Relaxed structures: F-43m CdS(110) on P-3m1 Mg3Sb2(01-11)

6 cells of CdS(110) on 4 of Mg3Sb2(01-11), with [1-10] along [1-213]; the film is strained by +3.7% and −0.9% in the plane and −1.2% along its normal. The learned potential PET-MAD placed the film on the substrate, for up to three pairs of terminations. DFT then relaxed up to 6 Å on each side of the interface, with the rest of the substrate held and the rest of the film rigid, and the same atoms of each slab alone.

The interface (66 Cd, 84 Mg, 66 S and 56 Sb atoms), relaxed in r2SCAN+rVV10:
272
Lattice="-2.2795 8.2143 0 -15.9567 -8.2143 0 0 0 60.48" pbc="T T F"
Sb -13.682 -2.94 6.996
Sb -9.123 -2.94 6.996
Sb -6.843 5.274 6.996
Sb -2.284 5.274 6.996
Mg -15.963 -2.638 8.474
Mg -11.404 -2.638 8.474
Mg -6.845 -2.638 8.474
Mg -4.565 5.576 8.474
Mg -13.684 -0.598 8.592
Mg -9.125 -0.598 8.592
Mg -4.566 -0.598 8.592
Mg -2.286 7.616 8.592
Mg -13.68 -4.913 9.047
Mg -11.4 3.302 9.047
Mg -6.841 3.302 9.047
Mg -2.282 3.302 9.047
Sb -15.964 0.431 9.881
Sb -11.405 0.431 9.881
Sb -6.846 0.431 9.881
Sb -2.287 0.431 9.881
Sb -15.96 -4.318 10.789
Sb -11.4 -4.318 10.789
Sb -9.121 3.896 10.789
Sb -4.562 3.896 10.789
Mg -15.955 -1.599 11.898
Mg -11.396 -1.599 11.898
Mg -6.837 -1.599 11.898
Mg -4.557 6.615 11.898
Mg -15.944 -6.972 12.096
Mg -13.664 1.242 12.096
Mg -9.105 1.242 12.096
Mg -4.546 1.242 12.096
Mg -13.679 -3.96 12.342
Mg -9.12 -3.96 12.342
Mg -6.84 4.254 12.342
Mg -2.281 4.254 12.342
Sb -13.677 -1.427 13.628
Sb -9.118 -1.426 13.628
Sb -4.559 -1.426 13.628
Sb -2.28 6.788 13.628
Sb -13.677 -6.137 14.048
Sb -11.398 2.078 14.048
Sb -6.839 2.078 14.048
Sb -2.28 2.078 14.048
Mg -13.677 -3.573 15.453
Mg -9.118 -3.573 15.453
Mg -6.839 4.641 15.453
Mg -2.28 4.641 15.453
Mg -15.957 -0.623 15.569
Mg -11.398 -0.623 15.569
Mg -6.839 -0.623 15.569
Mg -2.28 -0.623 15.569
Mg -15.957 -5.887 15.686
Mg -13.677 2.327 15.686
Mg -9.118 2.327 15.686
Mg -4.559 2.327 15.686
Sb -15.957 -3.324 17.09
Sb -11.398 -3.324 17.09
Sb -6.839 -3.324 17.09
Sb -4.559 4.89 17.09
Sb -15.957 -8.034 17.51
Sb -13.677 0.18 17.51
Sb -9.118 0.18 17.51
Sb -4.559 0.18 17.51
Mg -15.957 -5.471 18.915
Mg -11.398 -5.471 18.915
Mg -9.118 2.743 18.915
Mg -4.559 2.743 18.915
Mg -13.677 -2.521 19.032
Mg -9.118 -2.521 19.032
Mg -6.839 5.693 19.032
Mg -2.28 5.693 19.032
Mg -15.957 0.429 19.148
Mg -11.398 0.429 19.148
Mg -6.839 0.429 19.148
Mg -2.28 0.429 19.148
Sb -13.677 -5.222 20.553
Sb -11.398 2.992 20.553
Sb -6.839 2.992 20.553
Sb -2.28 2.992 20.553
Sb -15.957 -1.718 20.973
Sb -11.398 -1.718 20.973
Sb -6.839 -1.718 20.973
Sb -4.559 6.497 20.973
Mg -15.957 0.845 22.378
Mg -11.398 0.845 22.378
Mg -6.839 0.845 22.378
Mg -2.28 0.845 22.378
Mg -15.957 -4.419 22.494
Mg -11.398 -4.419 22.494
Mg -9.118 3.796 22.494
Mg -4.559 3.796 22.494
Mg -13.677 -1.469 22.61
Mg -9.118 -1.469 22.61
Mg -4.559 -1.469 22.61
Mg -2.28 6.746 22.61
Sb -15.957 -7.12 24.015
Sb -13.677 1.094 24.015
Sb -9.118 1.094 24.015
Sb -4.559 1.095 24.015
Sb -13.677 -3.616 24.435
Sb -9.118 -3.615 24.435
Sb -6.839 4.599 24.435
Sb -2.28 4.599 24.435
Mg -13.646 -1.086 25.724
Mg -9.158 -1.111 25.72
Mg -4.551 -1.083 25.729
Mg -6.747 1.901 25.821
Mg -2.35 1.882 25.834
Mg -2.249 7.138 25.753
Mg -13.813 -6.314 25.876
Mg -11.202 1.889 25.935
Mg -4.562 4.82 26.058
Mg -15.935 -3.453 26.157
Mg -6.838 -3.468 26.167
Mg -11.422 -3.577 26.358
Sb -6.847 -0.689 27.219
Sb -15.905 -0.698 27.316
Sb -11.41 -0.744 27.304
Sb -2.28 -0.691 27.309
Sb -4.738 2.742 27.98
Sb -15.697 -5.379 28.278
Sb -9.504 2.949 28.364
Mg -9.103 0.213 28.817
Sb -11.543 -5.176 28.888
Mg -18.207 -0.035 28.932
Mg -4.631 -0.008 28.942
Mg -13.605 0.208 29.008
Mg -2.299 3.535 29.077
Mg -4.761 5.396 29.22
Mg -7.082 -2.576 29.333
Mg -15.93 -2.557 29.451
Mg -11.496 -2.352 29.641
Mg -6.995 3.134 29.861
Mg -13.903 -4.58 30.559
Mg -9.331 -4.431 30.621
Sb -4.697 -2.248 30.626
Sb -2.49 5.887 30.613
Sb -9.063 -1.538 30.912
Sb -13.815 -1.73 31.026
S -6.346 1.859 31.864
Cd -7.009 -0.54 32.611
S -15.371 -4.977 32.715
S -11.064 0.492 32.915
S -10.172 -4.081 32.992
Cd -17.226 -3.119 32.994
Cd -11.777 -1.97 32.972
S -16.435 -0.697 33.103
S -4.717 -2.126 33.336
Cd -7.339 3.596 33.302
Cd -15.929 -7.313 33.504
Cd -12.937 1.774 33.717
Cd -8.578 -3.345 34.881
S -3.025 4.613 34.887
Cd -14.168 -4.602 34.981
S -7.813 -0.919 35.031
S -1.941 0.472 34.99
Cd -9.748 0.717 35.037
Cd -5.061 6.226 34.96
S -13.244 -2.278 35.108
S -8.956 3.154 35.145
Cd -15.22 -0.713 35.254
S -14.7 1.792 35.385
Cd -3.659 2.251 35.365
S -15.681 -5.006 37.041
Cd -6.256 -0.662 37.042
S -5.445 1.819 37.043
S -9.917 -3.622 37.074
S -11.154 0.461 37.149
Cd -0.501 0.775 37.143
Cd -7.388 3.564 37.118
Cd -1.688 4.852 37.099
S -6.522 5.954 37.087
Cd -11.852 -1.987 37.189
S -16.87 -0.956 37.174
Cd -12.991 2.21 37.229
Cd -14.209 -4.707 39.159
Cd -8.511 -3.338 39.159
S -13.412 -2.283 39.158
S -7.713 -0.914 39.158
Cd -15.349 -0.6 39.159
S -2.014 0.455 39.158
Cd -9.65 0.769 39.159
S -14.552 1.824 39.158
Cd -3.951 2.138 39.159
S -8.853 3.193 39.158
S -3.154 4.563 39.158
Cd -5.091 6.246 39.159
S -15.691 -5.021 41.206
S -9.992 -3.652 41.206
Cd -11.93 -1.969 41.207
S -16.831 -0.914 41.206
Cd -6.231 -0.6 41.207
S -11.132 0.455 41.206
Cd -0.532 0.769 41.207
S -5.433 1.824 41.206
Cd -13.069 2.138 41.207
Cd -7.371 3.508 41.207
Cd -1.672 4.877 41.207
S -6.573 5.932 41.206
Cd -14.209 -4.707 43.255
Cd -8.511 -3.338 43.255
S -13.412 -2.283 43.254
S -7.713 -0.914 43.254
Cd -15.349 -0.6 43.255
S -2.014 0.455 43.254
Cd -9.65 0.769 43.255
S -14.552 1.824 43.254
Cd -3.951 2.138 43.255
S -8.853 3.193 43.254
S -3.154 4.563 43.254
Cd -5.091 6.246 43.255
S -15.691 -5.021 45.302
S -9.992 -3.652 45.302
Cd -11.93 -1.969 45.303
S -16.831 -0.914 45.302
Cd -6.231 -0.6 45.303
S -11.132 0.455 45.302
Cd -0.532 0.769 45.303
S -5.433 1.824 45.302
Cd -13.069 2.138 45.303
Cd -7.371 3.508 45.303
Cd -1.672 4.877 45.303
S -6.573 5.932 45.302
S -13.412 -2.283 47.35
S -7.713 -0.914 47.35
S -2.014 0.455 47.35
S -14.552 1.824 47.35
S -8.853 3.193 47.35
S -3.154 4.563 47.35
Cd -14.209 -4.707 47.35
Cd -8.511 -3.338 47.35
Cd -15.349 -0.6 47.35
Cd -9.65 0.769 47.35
Cd -3.951 2.138 47.35
Cd -5.091 6.246 47.35
Cd -11.889 -1.963 49.342
Cd -6.19 -0.594 49.342
Cd -0.491 0.775 49.342
Cd -13.029 2.144 49.342
Cd -7.33 3.513 49.342
Cd -1.631 4.882 49.342
S -15.656 -5.011 49.421
S -9.957 -3.642 49.421
S -16.795 -0.904 49.421
S -11.097 0.465 49.421
S -5.398 1.834 49.421
S -6.538 5.941 49.421
S -13.388 -2.272 51.394
S -7.689 -0.903 51.394
S -1.991 0.466 51.394
S -14.528 1.835 51.394
S -8.829 3.204 51.394
S -3.13 4.573 51.394
Cd -14.175 -4.691 51.534
Cd -8.476 -3.322 51.534
Cd -15.315 -0.584 51.534
Cd -9.616 0.785 51.534
Cd -3.917 2.154 51.534
Cd -5.057 6.261 51.534
Cd -16.05 -7.367 52.982
Cd -17.19 -3.259 52.982
Cd -11.491 -1.89 52.982
Cd -5.792 -0.521 52.982
Cd -12.631 2.217 52.982
Cd -6.932 3.586 52.982
S -15.57 -5.016 53.595
S -9.871 -3.647 53.595
S -16.71 -0.909 53.595
S -11.011 0.46 53.595
S -5.312 1.829 53.595
S -6.452 5.936 53.595

The strained slab of F-43m CdS(110) alone (66 Cd and 66 S atoms), relaxed in r2SCAN+rVV10:
132
Lattice="-2.2795 8.2143 0 -15.9567 -8.2143 0 0 0 34.56" pbc="T T F"
S -15.54 -5.05 6.94
S -9.841 -3.682 6.94
S -16.68 -0.942 6.94
S -10.982 0.426 6.94
S -5.282 1.795 6.94
S -6.423 5.901 6.94
Cd -16.02 -7.399 7.553
Cd -17.16 -3.292 7.553
Cd -11.46 -1.925 7.553
Cd -5.761 -0.554 7.553
Cd -12.601 2.183 7.552
Cd -6.901 3.552 7.551
Cd -14.143 -4.723 9.002
Cd -8.444 -3.354 9.001
Cd -15.283 -0.616 9.001
Cd -9.584 0.753 9.002
Cd -3.885 2.123 9.002
Cd -5.026 6.23 9.001
S -13.357 -2.304 9.142
S -7.658 -0.936 9.142
S -1.96 0.435 9.141
S -14.497 1.802 9.141
S -8.797 3.171 9.14
S -3.099 4.542 9.142
S -15.623 -5.042 11.114
S -9.924 -3.673 11.113
S -16.763 -0.935 11.114
S -11.064 0.434 11.114
S -5.365 1.803 11.114
S -6.505 5.91 11.114
Cd -11.856 -1.994 11.192
Cd -6.157 -0.625 11.191
Cd -0.459 0.744 11.192
Cd -12.996 2.113 11.192
Cd -7.297 3.482 11.191
Cd -1.598 4.852 11.192
Cd -14.178 -4.738 13.184
Cd -8.479 -3.369 13.184
S -13.38 -2.314 13.183
S -7.681 -0.945 13.183
Cd -15.317 -0.631 13.184
S -1.982 0.424 13.183
Cd -9.618 0.738 13.184
S -14.52 1.793 13.183
Cd -3.92 2.107 13.184
S -8.821 3.162 13.183
S -3.122 4.531 13.183
Cd -5.059 6.214 13.184
S -15.659 -5.052 15.231
S -9.961 -3.683 15.231
Cd -11.898 -2 15.232
S -16.799 -0.945 15.231
Cd -6.199 -0.631 15.232
S -11.101 0.424 15.231
Cd -0.5 0.738 15.232
S -5.402 1.793 15.231
Cd -13.038 2.107 15.232
Cd -7.339 3.476 15.232
Cd -1.64 4.845 15.232
S -6.541 5.9 15.231
Cd -14.178 -4.738 17.28
Cd -8.479 -3.369 17.28
S -13.38 -2.314 17.279
S -7.681 -0.945 17.279
Cd -15.317 -0.631 17.28
S -1.982 0.424 17.279
Cd -9.618 0.738 17.28
S -14.52 1.793 17.279
Cd -3.92 2.107 17.28
S -8.821 3.162 17.279
S -3.122 4.531 17.279
Cd -5.059 6.214 17.28
S -15.659 -5.052 19.327
S -9.961 -3.683 19.327
Cd -11.898 -2 19.328
S -16.799 -0.945 19.327
Cd -6.199 -0.631 19.328
S -11.101 0.424 19.327
Cd -0.5 0.738 19.328
S -5.402 1.793 19.327
Cd -13.038 2.107 19.328
Cd -7.339 3.476 19.328
Cd -1.64 4.845 19.328
S -6.541 5.9 19.327
Cd -14.178 -4.738 21.376
Cd -8.479 -3.369 21.376
S -13.38 -2.314 21.375
S -7.681 -0.945 21.375
Cd -15.317 -0.631 21.376
S -1.982 0.424 21.375
Cd -9.618 0.738 21.376
S -14.52 1.793 21.375
Cd -3.92 2.107 21.376
S -8.821 3.162 21.375
S -3.122 4.531 21.375
Cd -5.059 6.214 21.376
S -15.624 -5.043 23.446
S -9.925 -3.673 23.446
Cd -11.857 -1.994 23.367
S -16.764 -0.935 23.446
Cd -6.158 -0.625 23.367
S -11.065 0.434 23.446
Cd -0.459 0.744 23.367
S -5.366 1.803 23.446
Cd -12.997 2.113 23.367
Cd -7.298 3.482 23.367
Cd -1.599 4.851 23.367
S -6.506 5.91 23.446
S -13.356 -2.304 25.419
S -7.658 -0.935 25.419
S -1.959 0.434 25.419
S -14.496 1.803 25.419
S -8.797 3.172 25.419
S -3.099 4.542 25.419
Cd -14.143 -4.723 25.559
Cd -8.444 -3.353 25.559
Cd -15.283 -0.615 25.559
Cd -9.584 0.754 25.559
Cd -3.885 2.123 25.559
Cd -5.025 6.23 25.559
Cd -16.018 -7.398 27.007
Cd -17.158 -3.291 27.007
Cd -11.459 -1.922 27.007
Cd -5.761 -0.553 27.007
Cd -12.599 2.185 27.007
Cd -6.9 3.554 27.007
S -15.538 -5.047 27.62
S -9.839 -3.678 27.62
S -16.678 -0.94 27.62
S -10.979 0.429 27.62
S -5.28 1.798 27.62
S -6.42 5.905 27.62
